Relaxed crystal structures

Mg3Ti2O7 (Cmc21), relaxed in HSE06:
{"group": "Cmc2_1", "cell": {"a": 17.712, "b": 5.124, "c": 5.299}, "sites": [["Mg", "4a", 0, 0.2412, 0], ["Mg", "8b", 0.1945, 0.2577, 0.1137], ["Ti", "8b", 0.1059, 0.2574, 0.5566], ["O", "4a", 0, 0.1369, 0.6049], ["O", "8b", 0.08, 0.4234, 0.2169], ["O", "8b", 0.1318, 0.0625, 0.8457], ["O", "8b", 0.2057, 0.3697, 0.4902]]}

Ba2SrTi2O7 (I4/mmm), relaxed in HSE06:
{"group": "I4/mmm", "cell": {"a": 3.952, "c": 21.129}, "sites": [["Ba", "4e", 0, 0, 0.1822], ["Sr", "2a", 0, 0, 0], ["Ti", "4e", 0, 0, 0.4075], ["O", "2b", 0, 0, 0.5], ["O", "4e", 0, 0, 0.3155], ["O", "8g", 0, 0.5, 0.0909]]}

Ba2SrTi2O7 (Fmm2), relaxed in HSE06:
{"group": "Fmm2", "cell": {"a": 5.608, "b": 21.067, "c": 5.622}, "sites": [["Sr", "4a", 0, 0, 0], ["Ba", "8c", 0, 0.1824, -0.0083], ["Ti", "8c", 0, 0.4075, 0.002], ["O", "4a", 0, 0, 0.4752], ["O", "8c", 0, 0.3153, 0.9823], ["O", "16e", 0.2528, 0.0909, 0.2298]]}
